Relaxed point defects in CdMg7Cu8P8 (P-4m2)

Each is one defect in a periodic cell, named by the atoms that it adds and removes. Nearby atoms may have rearranged, and its site needn't be the most stable one. Unless it was free, the lattice is the bulk crystal's, which may come from another functional.

One P vacancy (Cd2Cu16Mg14P15, charge -3, atomic moments summing to 1 μB), loosely relaxed in r2SCAN:
47
Lattice="0 8.3478 -5.6476 8.3478 0 -5.6476 -8.3478 0 -5.6476" pbc="T T T"
P -2.269 8.342 -15.372
Cu -2.084 6.287 -14.093
Cu 0.897 8.332 -13.385
P -0.021 6.238 -12.772
Mg 2.031 1.97 -11.252
Mg 0.024 4.167 -11.318
Mg -2.062 6.283 -11.252
Mg -6.33 6.388 -11.256
Mg 2.23 6.422 -11.312
Mg 6.167 6.401 -11.288
Mg 4.184 4.109 -11.231
Mg -4.168 4.248 -11.234
Cd 0.014 0.018 -10.759
P -6.252 4.13 -9.798
P -2.05 4.123 -9.814
P 2.093 4.218 -9.802
P 6.307 4.214 -9.817
Cu 2.222 0.011 -9.678
P -2.22 8.346 -9.672
Cu -6.241 2.148 -8.454
Cu 2.072 2.18 -8.453
Cu -4.107 4.044 -8.469
Cu 0.056 4.157 -8.502
Cu 4.252 4.331 -8.471
Cu -6.245 6.187 -8.454
Cu -2.075 2.05 -8.447
Cu 6.265 2.184 -8.448
Cu -2.082 6.143 -8.442
Cu 2.13 6.204 -8.45
Cu -4.087 0.009 -8.295
Mg 4.022 0.005 -8.039
Cu 0.759 8.328 -7.853
P 4.203 2.338 -7.174
P -4.132 6.034 -7.161
P -0.05 6.204 -7.177
P -4.161 2.079 -7.101
P -0.013 2.094 -7.114
P 4.193 6.279 -7.096
Mg 2.238 1.926 -5.66
Mg 0.036 4.174 -5.671
Mg -4.214 0.003 -5.578
Mg 6.141 1.943 -5.642
Mg -2.067 2.063 -5.609
Cd 0.023 0.004 -5.188
P 2.281 0 -3.989
Cu 0.06 4.136 -2.855
P -0.053 2.123 -1.512

One P vacancy (Cd2Cu16Mg14P15, charge +1), loosely relaxed in r2SCAN:
47
Lattice="0 8.3478 -5.6476 8.3478 0 -5.6476 -8.3478 0 -5.6476" pbc="T T T"
P -2.127 8.347 -15.481
Cu -0.53 8.341 -13.858
P -0.002 6.229 -12.94
Mg -0.03 4.179 -11.407
Mg -2.091 6.274 -11.358
Mg 2.054 2.116 -11.305
Mg 2.052 6.333 -11.303
Mg -4.282 8.347 -11.242
Cd 0.389 0.001 -10.942
P -2.092 4.155 -9.851
P 2.087 4.232 -9.893
P 6.253 4.187 -9.849
P -2.149 8.347 -9.827
P 2.144 8.342 -9.68
Cu -0.024 4.287 -8.618
Cu -2.187 2.1 -8.533
Cu -4.116 4.125 -8.52
Cu 4.216 4.221 -8.525
Cu -2.049 6.226 -8.525
Cu 6.189 6.242 -8.525
Cu 2.083 6.255 -8.467
Cu -4.091 0.002 -8.379
Cu 0.009 8.345 -8.323
Cu 2.067 2.722 -8.2
Cu -6.273 5.66 -8.222
P -0.01 2.114 -7.279
P -4.21 2.08 -7.151
P 4.13 2.063 -7.224
P 0 6.244 -7.215
P -4.217 6.288 -7.231
P 4.148 6.27 -7.151
Mg -0.03 4.166 -5.759
Mg 6.308 2.028 -5.733
Mg -2.095 2.075 -5.713
Mg 4.191 4.142 -5.712
Mg -4.156 4.207 -5.713
Mg 2.056 6.227 -5.666
Mg -2.04 6.321 -5.727
Cd 0.041 0 -5.588
Mg 4.131 0.002 -5.599
Mg 2.051 2.011 -5.648
P 2.086 4.116 -4.24
Cu -0.028 4.045 -2.971
Cu -2.023 2.107 -2.892
Cu 2.079 2.089 -2.824
Cu -3.655 0 -2.506
P 0.007 2.101 -1.566

One P vacancy (Cd2Cu16Mg14P15, charge -1), loosely relaxed in r2SCAN:
47
Lattice="0 8.3478 -5.6476 8.3478 0 -5.6476 -8.3478 0 -5.6476" pbc="T T T"
P -1.883 8.344 -15.506
Cu -3.645 8.344 -13.981
Cu 0.66 8.332 -13.269
P -0.117 6.206 -12.85
Mg -0.081 4.177 -11.416
Mg 2.003 6.371 -11.409
Mg -2.191 6.328 -11.349
Cd 1.137 0.01 -10.134
P -2.134 4.128 -9.916
P 2.079 4.131 -9.922
P 6.218 4.212 -9.917
P -2.485 8.342 -9.77
Cu -2.101 2.109 -8.581
Cu 6.146 2.134 -8.571
Cu 1.923 2.19 -8.565
Cu 0.034 4.117 -8.629
Cu 4.165 4.099 -8.609
Cu -4.189 4.242 -8.608
Cu -6.41 6.181 -8.557
Cu -2.211 6.214 -8.565
Cu 2.017 6.211 -8.641
Cu 6.24 6.246 -8.582
Cu 3.156 0.008 -8.109
P -0.09 6.156 -7.401
P -4.203 2.126 -7.281
P 4.153 6.228 -7.28
P 4.116 2.033 -7.223
P -0.111 2.113 -7.192
P -4.233 6.329 -7.222
Cu 0.915 8.328 -7.211
Mg -6.364 2.186 -5.953
Mg 1.974 6.155 -5.965
Mg 2.013 1.987 -5.759
Mg 6.387 1.952 -5.774
Mg 4.181 4.116 -5.784
Mg -4.168 4.238 -5.785
Mg -0.08 4.163 -5.774
Mg -1.943 6.398 -5.777
Mg -4.486 -0.001 -5.748
Mg -2.2 2.017 -5.703
Mg 4.268 0.005 -5.572
Cd -0.13 0.01 -5.016
P 2.076 4.228 -4.271
P 2.241 0.008 -4.029
Cu 2.005 2.166 -2.991
Cu 0.044 4.179 -2.98
P -0.083 2.169 -1.735

One P vacancy (Cd2Cu16Mg14P15, charge -2, atomic moments summing to 0.6 μB), loosely relaxed in r2SCAN:
47
Lattice="0 8.3478 -5.6476 8.3478 0 -5.6476 -8.3478 0 -5.6476" pbc="T T T"
Cu 2.26 8.323 -15.306
Cu -2.096 6.317 -14.138
Mg 4.092 8.303 -13.597
Cu 1.077 8.247 -13.253
P -0.016 6.215 -12.809
Mg 0.032 4.13 -11.348
Mg -4.206 4.263 -11.278
Mg -2.063 6.254 -11.296
Mg 2.263 6.406 -11.325
Mg 6.313 6.406 -11.335
Mg -6.388 6.498 -11.335
Mg -4.196 8.303 -11.273
Cd -0.002 8.308 -10.799
Cd -0.09 0.716 -9.862
P -2.059 4.098 -9.861
P -6.25 4.166 -9.799
P 2.097 4.157 -9.836
P 6.349 4.212 -9.825
P 5.921 8.322 -9.844
P -2.259 8.323 -9.672
P 2.265 8.329 -9.62
Cu -6.251 2.141 -8.507
Cu -2.146 2.086 -8.473
Cu 1.923 2.184 -8.46
Cu 6.257 2.181 -8.471
Cu -4.131 4.049 -8.503
Cu 0.08 4.203 -8.516
Cu 4.319 4.377 -8.509
Cu -2.075 6.137 -8.495
Cu 2.128 6.166 -8.494
Cu -6.134 6.132 -8.443
Cu -4.085 0.03 -8.3
Cu 0.761 8.315 -7.819
P 4.124 2.358 -7.28
P -4.073 5.996 -7.15
P -0.02 6.196 -7.219
P -4.158 2.073 -7.114
P -0.042 2.075 -7.065
P 4.193 6.276 -7.137
Mg -6.318 1.882 -5.718
Mg 2.244 1.899 -5.667
Mg 6.071 1.931 -5.745
Mg 0.058 4.187 -5.686
Mg -2.077 2.052 -5.589
Mg -4.136 4.086 -5.576
Cu 0.09 4.001 -2.858
P -0.078 2.049 -1.503

One P vacancy (Cd2Cu16Mg14P15, charge -4, atomic moments summing to 0.5 μB), relaxed in r2SCAN:
47
Lattice="0 8.3478 -5.6476 8.3478 0 -5.6476 -8.3478 0 -5.6476" pbc="T T T"
Cu -2.157 6.342 -14.108
Cu 1.284 7.809 -13.419
P -0.095 6.157 -12.773
Mg 2.267 6.39 -11.389
Mg 0.038 4.138 -11.317
Mg 6.39 6.512 -11.272
Mg -6.372 6.566 -11.327
Mg 4.216 4.112 -11.218
Mg -4.228 4.28 -11.229
Mg -2.066 6.26 -11.248
Mg -4.127 8.34 -11.215
Cd -0.062 0.456 -9.858
P -2.048 4.12 -9.851
P -6.251 4.05 -9.758
P 2.115 4.212 -9.838
P 6.32 4.267 -9.809
P 2.178 8.306 -9.745
Cu -5.492 6.093 -8.872
Cu 0.043 4.186 -8.519
Cu 4.267 4.407 -8.489
Cu 2.151 6.254 -8.524
Cu 1.828 2.027 -8.449
Cu -2.048 2.088 -8.447
Cu 6.317 2.225 -8.42
Cu -4.006 4.056 -8.433
Cu -1.977 6.128 -8.443
Cu -4.368 0.035 -8.277
Mg 4.09 0.021 -8.011
Cu -0.581 8.324 -7.879
P 4.21 2.402 -7.219
P 0.063 6.201 -7.21
P -4.126 2.094 -7.09
P -3.95 6.04 -7.075
P 4.192 6.296 -7.1
P -0.034 2.208 -7.033
Mg 2.272 1.902 -5.688
Mg 6.134 1.928 -5.682
Mg -6.277 1.921 -5.611
Mg -2.045 2.125 -5.576
Mg 0.062 4.25 -5.623
Cd 0.019 0.007 -5.439
Cu -6.005 0.002 -4.073
P 5.839 0.034 -4.082
P -2.112 0.022 -4.037
Cu 0.007 3.986 -2.855
Cu 2.049 1.969 -2.836
P -0.004 2.074 -1.458

One Mg vacancy (Cd2Cu16Mg13P16, charge -2), relaxed in r2SCAN:
47
Lattice="0 8.3478 -5.6476 8.3478 0 -5.6476 -8.3478 0 -5.6476" pbc="T T T"
P -2.068 8.335 -15.445
P 2.151 8.192 -15.23
P -0.016 6.177 -12.807
Mg 0.159 4.002 -11.343
Mg -2.088 6.26 -11.303
Mg 2.063 6.242 -11.234
Mg -6.289 6.27 -11.242
Mg 4.18 8.337 -11.248
P -6.256 4.119 -9.827
P -2.056 4.15 -9.843
P 6.23 4.156 -9.844
P -2.178 8.325 -9.798
P 2.096 4.162 -9.735
P 2.15 8.324 -9.724
Cu 2.065 2.015 -8.559
Cu -0.008 4.358 -8.584
Cu -0.017 0.047 -8.5
Cu -2.13 2.07 -8.495
Cu -4.122 4.214 -8.475
Cu 4.196 4.258 -8.483
Cu 2.085 6.17 -8.457
Cu -2.086 6.256 -8.477
Cu 6.261 6.254 -8.481
Cu -4.017 0.007 -8.383
Cu 4.228 0.044 -8.367
Cu -6.293 2.004 -8.386
Cu -6.3 6.105 -8.44
P -4.158 2.106 -7.23
P -0.001 2.159 -7.232
P -0.002 6.29 -7.157
P 4.136 2.102 -7.129
P -4.185 6.239 -7.115
P 4.154 6.301 -7.112
Cd 0.006 0.006 -5.657
Cd -7.997 0.337 -5.655
Mg 2.054 2.047 -5.654
Mg -2.094 2.057 -5.722
Mg 6.279 2.051 -5.714
Mg -4.309 4.039 -5.655
Mg -0.012 4.182 -5.711
Mg 4.178 4.178 -5.654
Mg -2.057 6.287 -5.655
Mg -4.363 0.174 -5.612
Cu 0.006 4.249 -2.951
Cu -2.196 2.03 -2.864
Cu -0.005 0.001 -2.819
P -0.125 2.166 -1.72

One interstitial P atom (Cd2Cu16Mg14P17, charge +1), loosely relaxed in r2SCAN:
49
Lattice="0 8.3478 -5.6476 8.3478 0 -5.6476 -8.3478 0 -5.6476" pbc="T T T"
P -0.743 5.533 -13.275
P 0.754 6.975 -13.269
Mg 0.03 4.097 -11.388
Mg 2.261 6.336 -11.351
Mg -6.285 6.329 -11.258
Mg -2.161 6.297 -11.348
Cd -8.291 8.316 -11.258
P 2.105 4.25 -9.898
P 2.262 0.116 -9.753
P 6.25 4.149 -9.819
P -6.21 4.218 -9.759
P -2.043 4.22 -9.845
P -2.055 8.342 -9.817
P -2.096 0.057 -9.695
Cu 0.021 0.553 -8.6
Cu 0.038 4.336 -8.617
Cu -5.673 6.3 -8.617
Cu 5.741 6.337 -8.619
Cu -2.047 2.214 -8.507
Cu 2.132 2.215 -8.529
Cu -4.053 4.209 -8.507
Cu 4.122 4.196 -8.532
Cu -1.918 6.284 -8.506
Cu 2.01 6.304 -8.509
Cu 0.062 8.251 -8.5
Cu -4.2 0.064 -8.414
Cu 4.296 0.064 -8.423
P -4.126 2.143 -7.216
P 4.216 2.142 -7.194
P 0.062 2.38 -7.221
P 0.047 6.245 -7.197
P -3.918 6.318 -7.141
P 4.008 6.288 -7.137
Mg -4.122 0.06 -5.679
Cd 0.037 0.141 -5.69
Mg -6.214 2.112 -5.705
Mg -2.025 2.107 -5.715
Mg 2.124 2.136 -5.675
Mg 6.301 2.086 -5.678
Mg -4.124 4.205 -5.712
Mg 4.181 4.194 -5.674
Mg 0.047 4.267 -5.653
Mg 4.252 0.07 -5.639
Mg -1.967 6.317 -5.614
P 2.174 0.024 -4.133
Cu 0.057 3.705 -3.042
Cu -2.058 2.035 -2.888
Cu 2.128 2.044 -2.851
P 0.031 1.972 -1.548

One interstitial P atom (Cd2Cu16Mg14P17, charge +3), loosely relaxed in r2SCAN:
49
Lattice="0 8.3478 -5.6476 8.3478 0 -5.6476 -8.3478 0 -5.6476" pbc="T T T"
P -2.115 8.319 -15.366
P 2.105 8.327 -15.34
Cu -2.054 6.261 -14.127
P 0.013 6.216 -12.888
Mg -1.995 2.061 -11.274
Mg -4.17 4.231 -11.296
Mg -0.011 4.189 -11.348
Mg -2.051 6.269 -11.308
Mg 2.057 6.277 -11.314
Cd 0.022 8.324 -11.334
Mg 4.177 8.252 -11.22
P -6.261 4.176 -9.798
P -2.08 4.178 -9.795
P 2.071 4.19 -9.76
P 6.282 4.189 -9.764
P -2.101 8.329 -9.695
P 2.122 8.32 -9.721
P 4.15 2.11 -9.104
Cu 1.658 2.096 -8.683
Cu 4.175 4.633 -8.692
Cu -0.014 4.188 -8.58
Cu -0.038 0.005 -8.501
Cu -2.154 2.052 -8.499
Cu -4.169 4.141 -8.505
Cu -6.239 6.218 -8.487
Cu -2.109 6.22 -8.486
Cu 2.057 6.26 -8.482
Cu -4.173 8.006 -8.512
Cu -4.168 0.059 -8.393
P -4.174 2.092 -7.199
P -0.075 2.142 -7.198
P -0.01 6.218 -7.242
P -4.172 6.19 -7.124
P 4.176 6.327 -7.132
P 4.179 2.04 -6.981
Mg -6.24 2.06 -5.697
Mg -2.107 2.061 -5.687
Mg -4.17 4.129 -5.694
Mg 0.014 4.189 -5.701
Mg -2.053 6.273 -5.664
Mg 2.055 6.266 -5.664
Cd -0.02 8.322 -5.688
Mg -4.171 0.033 -5.621
Mg 2.004 2.06 -5.633
Cu -1.677 2.097 -3.019
Cu 0.045 0.016 -2.855
Cu 2.147 2.056 -2.857
Cu 0.02 4.185 -2.934
P 0.073 2.143 -1.551

One interstitial P atom (Cd2Cu16Mg14P17, charge -1), loosely relaxed in r2SCAN:
49
Lattice="0 8.3478 -5.6476 8.3478 0 -5.6476 -8.3478 0 -5.6476" pbc="T T T"
Cu -0.342 7.79 -14.509
P -0.001 6.178 -12.875
P -4.126 6.521 -12.716
Mg 2.121 6.402 -11.368
Mg 0.098 4.265 -11.294
Mg -1.991 6.398 -11.275
Mg -1.884 2.152 -11.221
Mg 4.144 4.154 -11.167
Mg -4.091 4.398 -11.214
Mg 2.099 2.091 -10.741
P -6.513 7.942 -9.851
P -2.067 4.198 -9.811
P 6.324 4.238 -9.807
P 2.106 4.467 -9.725
Cu 0.029 4.227 -8.604
Cu -6.145 5.969 -8.571
Cu 2.177 6.63 -8.572
Cu -3.855 7.709 -8.578
Cu -6.168 2.096 -8.531
Cu -1.952 6.127 -8.515
Cu 6.133 6.203 -8.487
Cu -4.275 0.158 -8.365
P 3.46 1.354 -8.434
Cu -2.386 2.006 -8.442
Cu -4.172 3.98 -8.438
Cu 4.083 4.652 -8.401
Cu 1.289 1.115 -8.226
P -0.308 2.28 -7.285
P 0.034 6.267 -7.34
P 4.698 2.663 -7.232
P -4.163 6.039 -7.153
P -8.067 2.228 -7.091
P -4.307 2.094 -6.98
Mg 4.229 0.156 -6.068
Mg 2.205 2.232 -6.072
Cd 0.077 0.115 -5.816
Mg 2.031 6.168 -5.844
Mg -0.033 4.216 -5.733
Mg -2.087 6.296 -5.688
Mg -2.151 2.105 -5.586
Mg -4.246 0.092 -5.395
P 2.292 0.211 -4.34
P 2.107 4.068 -4.3
P 6.017 0.041 -4.205
P -1.934 0.086 -4.041
Cu 0.278 0.167 -2.98
Cu 0.112 4.147 -2.935
Cu -1.619 2.166 -2.781
Cd -0.081 0.002 -0.219

One interstitial P atom (Cd2Cu16Mg14P17, charge +2, atomic moments summing to 0.6 μB), loosely relaxed in r2SCAN:
49
Lattice="0 8.3478 -5.6476 8.3478 0 -5.6476 -8.3478 0 -5.6476" pbc="T T T"
P -2.152 8.332 -15.397
P 2.059 8.271 -15.201
Cu -2.013 6.292 -14.119
P 0.029 6.229 -12.887
P -4.15 6.383 -12.76
Mg -4.156 4.256 -11.359
Mg 4.209 8.31 -11.354
Mg -1.968 2.065 -11.285
Mg 0.019 4.211 -11.342
Mg -2.026 6.294 -11.298
Mg 2.077 6.301 -11.311
Cd 0.043 8.342 -11.32
P -6.242 4.147 -9.838
P -2.095 4.165 -9.827
P 6.252 4.176 -9.732
P 2.061 4.27 -9.75
P -2.026 8.327 -9.677
P 3.685 1.537 -9.12
Cu 1.512 2.212 -8.688
Cu 4.168 4.741 -8.683
Cu -4.088 7.684 -8.671
Cu -0.063 4.256 -8.568
Cu -0.136 0.07 -8.498
Cu -2.169 2.051 -8.488
Cu -4.173 4.091 -8.524
Cu -6.185 6.096 -8.481
Cu -2.003 6.181 -8.471
Cu 2.069 6.384 -8.499
Cu -4.186 0.1 -8.447
P -4.167 2.099 -7.177
P -0.126 2.171 -7.161
P 0.036 6.245 -7.199
P 4.259 2.112 -7.097
P -4.14 6.125 -7.089
Mg -6.234 2.105 -5.688
Mg 2.066 2.084 -5.73
Mg -0.011 4.196 -5.653
Mg 2.095 6.258 -5.662
Mg -4.117 0.056 -5.648
Mg -2.117 2.075 -5.582
Mg -4.172 4.096 -5.612
Mg -2.05 6.249 -5.617
P 2.188 0.03 -4.142
Cu 0.134 0.039 -2.86
Cu -1.787 2.119 -2.854
Cu 2.161 2.079 -2.891
Cu 0.025 4.215 -2.921
P 0.11 2.162 -1.553
Cd -0.023 0.015 -0.034

One interstitial Mg atom (Cd2Cu16Mg15P16, charge +2), relaxed in r2SCAN:
49
Lattice="0 8.3478 -5.6476 8.3478 0 -5.6476 -8.3478 0 -5.6476" pbc="T T T"
P -2.09 8.302 -15.324
Cu -1.959 6.25 -14.121
Cu 2.104 6.277 -14.114
Cu 0.012 8.242 -14.125
Cu 4.18 8.168 -13.967
Cu -4.172 8.326 -14.01
P 0.03 6.181 -12.837
P -4.172 6.306 -12.706
Mg -2.027 2.024 -11.281
Mg 0.001 4.157 -11.307
Mg -6.292 6.263 -11.268
Mg -2.052 6.263 -11.267
Mg 2.071 6.263 -11.283
Mg -4.171 8.329 -11.281
Cd -0.001 8.322 -11.299
Mg 4.177 8.242 -11.116
P 2.165 4.109 -9.785
P 6.185 4.11 -9.786
P -6.259 4.171 -9.793
P -2.083 4.17 -9.791
P 2.182 0.043 -9.7
P 2.096 8.304 -9.68
Mg 4.17 2.323 -9.232
Cu 4.172 5 -8.883
Cu 1.445 2.074 -8.81
Cu -4.173 4.197 -8.566
Cu -0.009 4.219 -8.573
Cu -2.119 2.088 -8.52
Cu -2.102 6.277 -8.465
Cu 1.96 6.255 -8.475
Cu 0.001 8.259 -8.473
P -4.176 2.06 -7.214
P -0.069 2.132 -7.165
P -0.028 6.184 -7.189
P -4.174 6.231 -7.125
P 4.175 1.907 -6.865
Mg -4.172 4.163 -5.852
Mg -6.256 2.027 -5.782
Mg -2.092 2.028 -5.781
Mg 4.177 4.135 -5.721
Mg 0.002 4.158 -5.66
Mg 2.03 2.025 -5.64
Mg -2.069 6.262 -5.636
Cd 0.004 8.321 -5.649
P -2.175 0.041 -4.053
Cu -1.451 2.075 -3.161
Cu 2.106 2.09 -2.876
Cu 0.014 4.212 -2.923
P 0.063 2.131 -1.517

One interstitial Cu atom (Cd2Cu17Mg14P16, charge +1), loosely relaxed in r2SCAN:
49
Lattice="0 8.3478 -5.6476 8.3478 0 -5.6476 -8.3478 0 -5.6476" pbc="T T T"
P -2.101 8.296 -15.351
P 2.131 8.315 -15.379
Cu -1.939 6.254 -14.134
Cu -0.017 8.26 -14.124
Cu 4.167 8.339 -14.059
P 0.054 6.157 -12.846
P -4.158 6.342 -12.728
Mg -2.015 2.03 -11.255
Mg 0.023 4.138 -11.324
Mg -2.037 6.247 -11.29
Mg 2.103 6.253 -11.3
Cd 0.016 8.313 -11.307
Mg 4.199 8.283 -11.207
P -6.244 4.137 -9.823
P -2.071 4.146 -9.804
P 2.164 4.108 -9.773
P 6.219 4.131 -9.785
P -2.107 8.302 -9.723
P 2.136 8.312 -9.727
Cu 3.985 2.539 -9.138
Cu 4.208 4.947 -8.825
Cu 1.605 2.01 -8.684
Cu 0.028 4.16 -8.582
Cu -2.14 2.063 -8.482
Cu -4.169 4.217 -8.55
Cu -6.229 6.221 -8.487
Cu -2.083 6.212 -8.478
Cu 2.001 6.265 -8.495
Cu 0.013 8.328 -8.483
Cu -4.175 0.048 -8.389
P -4.166 2.072 -7.194
P -0.079 2.12 -7.174
P -0.005 6.172 -7.213
P -4.158 6.26 -7.167
P 4.244 1.983 -6.999
Mg -4.154 4.149 -5.797
Mg -6.247 2.02 -5.73
Mg 2.074 2.033 -5.696
Mg 0.003 4.151 -5.67
Mg 4.198 4.155 -5.732
Mg -2.066 6.251 -5.656
Cd 0 8.311 -5.676
Mg -4.157 0.009 -5.582
Mg -2.1 2.028 -5.645
Mg 2.067 6.244 -5.648
Cu -1.944 2.034 -2.864
Cu 2.094 2.068 -2.871
Cu -0.022 4.143 -2.937
P 0.034 2.118 -1.569

One interstitial Cd atom (Cd3Cu16Mg14P16, charge +2), loosely relaxed in r2SCAN:
49
Lattice="0 8.3478 -5.6476 8.3478 0 -5.6476 -8.3478 0 -5.6476" pbc="T T T"
P -2.099 8.302 -15.33
Cu -1.969 6.249 -14.13
Cu -0.016 8.265 -14.131
P 0.024 6.194 -12.843
P -4.173 6.32 -12.73
Mg -4.17 4.187 -11.304
Mg -0.008 4.171 -11.32
Mg -2.051 6.262 -11.287
Mg 2.065 6.268 -11.295
Cd 0.02 8.328 -11.317
Mg -2.01 2.044 -11.245
Mg 4.178 8.236 -11.15
P 2.118 4.148 -9.789
P 6.233 4.149 -9.791
P -6.264 4.18 -9.777
P -2.076 4.18 -9.776
P 2.141 0.013 -9.728
P 2.108 8.304 -9.686
Cd 4.161 2.241 -9.161
Cu 1.454 2.069 -8.807
Cu 4.174 4.928 -8.832
Cu -0.007 4.224 -8.577
Cu -2.129 2.067 -8.505
Cu -4.171 4.196 -8.529
Cu -2.087 6.247 -8.477
Cu -6.257 6.252 -8.477
Cu 1.972 6.254 -8.483
Cu -4.171 7.963 -8.528
Cu 0.032 8.287 -8.48
Cu -4.17 0.038 -8.385
P -4.174 2.081 -7.215
P -0.065 2.141 -7.172
P -0.02 6.197 -7.195
P -4.172 6.214 -7.108
P 4.18 1.975 -6.745
Mg -6.256 2.046 -5.769
Mg -2.093 2.047 -5.762
Mg -4.171 4.154 -5.793
Mg -4.17 0.002 -5.66
Mg 0.014 4.172 -5.672
Cd -0.016 8.327 -5.669
Mg 2.017 2.044 -5.608
Mg -2.06 6.268 -5.646
Mg 2.056 6.262 -5.639
P -2.134 0.009 -4.08
Cu -1.487 2.069 -3.143
Cu 2.115 2.067 -2.862
Cu 0.01 4.211 -2.928
P 0.061 2.14 -1.525

One interstitial Cd atom (Cd3Cu16Mg14P16, charge +1, atomic moments summing to 0.5 μB), loosely relaxed in r2SCAN:
49
Lattice="0 8.3478 -5.6476 8.3478 0 -5.6476 -8.3478 0 -5.6476" pbc="T T T"
P -2.109 8.314 -15.348
P 2.104 8.331 -15.35
Cu -1.956 6.272 -14.135
Cu -0.039 8.236 -14.135
P 0.02 6.19 -12.83
P -4.173 6.348 -12.713
Mg -2.01 2.045 -11.276
Mg 0 4.174 -11.311
Mg -2.052 6.274 -11.281
Mg 2.06 6.261 -11.287
Cd 0.015 8.333 -11.316
Mg 4.177 8.237 -11.174
P -6.253 4.175 -9.806
P -2.089 4.174 -9.804
P 2.076 4.187 -9.768
P 6.277 4.187 -9.77
P -2.099 8.332 -9.702
P 2.115 8.315 -9.704
Cd 4.174 2.21 -9.196
Cu 1.408 2.079 -8.802
Cu 4.173 4.948 -8.82
Cu -0.05 4.245 -8.574
Cu -2.135 2.078 -8.528
Cu -4.171 4.175 -8.541
Cu -6.276 6.211 -8.473
Cu -2.073 6.209 -8.473
Cu 1.956 6.275 -8.487
Cu -4.173 7.909 -8.529
Cu 0.052 8.258 -8.483
Cu -4.172 0.025 -8.394
P -4.176 2.088 -7.293
P -8.25 2.143 -7.152
P -0.1 2.144 -7.153
P -0.02 6.194 -7.184
P -4.173 6.178 -7.091
P 4.174 1.98 -6.767
Mg -6.199 2.058 -5.727
Mg -2.149 2.059 -5.727
Mg -4.172 4.102 -5.743
Mg 0.005 4.175 -5.665
Mg 4.176 4.193 -5.684
Cd -0.013 8.332 -5.667
Mg -4.172 0.06 -5.62
Mg 2.012 2.045 -5.632
Mg -2.057 6.261 -5.64
Mg 2.055 6.274 -5.636
Cu -1.413 2.082 -3.154
Cu 2.124 2.077 -2.882
Cu 0.055 4.242 -2.926

P in place of one Mg atom (Cd2Cu16Mg13P17, charge +3), loosely relaxed in r2SCAN:
48
Lattice="0 8.3478 -5.6476 8.3478 0 -5.6476 -8.3478 0 -5.6476" pbc="T T T"
P -2.132 8.294 -15.331
P 2.076 8.314 -15.322
Cu -2.088 6.223 -14.078
Cu 1.996 6.183 -14.036
P -0.073 2.369 -12.822
P -0.065 5.959 -12.783
Cd 0.029 8.294 -11.46
P -0.171 4.17 -11.384
Mg -6.28 6.278 -11.254
Mg -2.13 6.339 -11.255
Mg 2.02 2.23 -11.208
Mg 2.041 6.114 -11.202
Mg 4.13 8.288 -11.238
P -1.974 4.161 -9.852
P -6.238 4.158 -9.831
P 6.32 4.163 -9.807
P 2.094 8.341 -9.68
P 2.401 4.155 -9.556
Cu 0.198 4.358 -8.927
Cu -0.04 0.532 -8.843
Cu -0.02 7.911 -8.777
Cu 2.096 2.102 -8.472
Cu -2.108 2.157 -8.5
Cu -2.061 6.178 -8.507
Cu 2.128 6.231 -8.467
Cu -4.182 0.001 -8.378
Cu 4.125 0.044 -8.383
Cu -6.353 2.118 -8.38
Cu 6.231 2.086 -8.428
Cu 4.457 4.184 -8.364
Cu -4.451 4.171 -8.314
P -4.196 2.098 -7.16
P -0.001 2.136 -7.206
P -4.189 6.248 -7.172
P 0.012 6.201 -7.216
P 4.181 2.073 -7.105
P 4.179 6.282 -7.11
Mg 0.012 4.161 -5.761
Mg -2.05 6.288 -5.652
Mg -4.234 0.051 -5.581
Mg -2.049 2.034 -5.641
Mg 2.065 2.043 -5.613
Mg 6.236 1.994 -5.609
Mg -4.075 4.173 -5.646
Mg 4.157 4.17 -5.64
P -2.14 0.011 -4.025
Cu 0.073 4.194 -3.087
Cd 0.042 0.052 -0.19

P in place of one Mg atom (Cd2Cu16Mg13P17, charge +1), relaxed in r2SCAN:
48
Lattice="0 8.3478 -5.6476 8.3478 0 -5.6476 -8.3478 0 -5.6476" pbc="T T T"
P -0.005 6.242 -13.001
P -0.006 4.209 -11.738
Mg -1.989 2.22 -11.255
Mg 1.979 2.23 -11.25
Mg -4.212 4.172 -11.252
Mg -1.995 6.115 -11.252
Mg -6.282 6.288 -11.295
Mg 6.282 6.286 -11.295
Cd 0.001 8.323 -11.325
Mg 4.172 8.341 -11.256
Mg 4.218 4.175 -11.246
Mg 1.988 6.102 -11.248
P -6.293 4.162 -9.802
P 6.306 4.16 -9.801
P -2.131 0.011 -9.736
P 2.13 0.011 -9.736
P -2.129 8.299 -9.732
P 2.129 8.299 -9.73
P -2.284 4.155 -9.588
P 2.303 4.154 -9.579
Cu 0.008 4.309 -8.931
Cu 0 0.166 -8.579
Cu -2.081 2.063 -8.473
Cu 2.074 2.063 -8.468
Cu -2.084 6.237 -8.467
Cu 2.069 6.239 -8.468
Cu -6.223 6.28 -8.476
Cu 6.216 6.28 -8.479
Cu 0.002 8.258 -8.544
Cu -4.166 0.022 -8.383
Cu 4.166 0.015 -8.385
Cu -4.343 4.188 -8.39
Cu 4.361 4.18 -8.389
P -0.002 2.106 -7.21
P -0.003 6.247 -7.224
P -4.215 2.095 -7.103
P 4.211 2.087 -7.103
P -4.215 6.26 -7.11
P 4.21 6.264 -7.108
Mg 0.002 4.173 -5.747
Mg -4.175 0 -5.609
Mg -2.063 2.044 -5.64
Mg 2.065 2.043 -5.639
Cu 0.017 4.196 -2.906
Cu -2.13 2.014 -2.815
Cu 2.121 2.014 -2.812
P -0.004 2.135 -1.695
Cd 0.001 0.034 -0.04
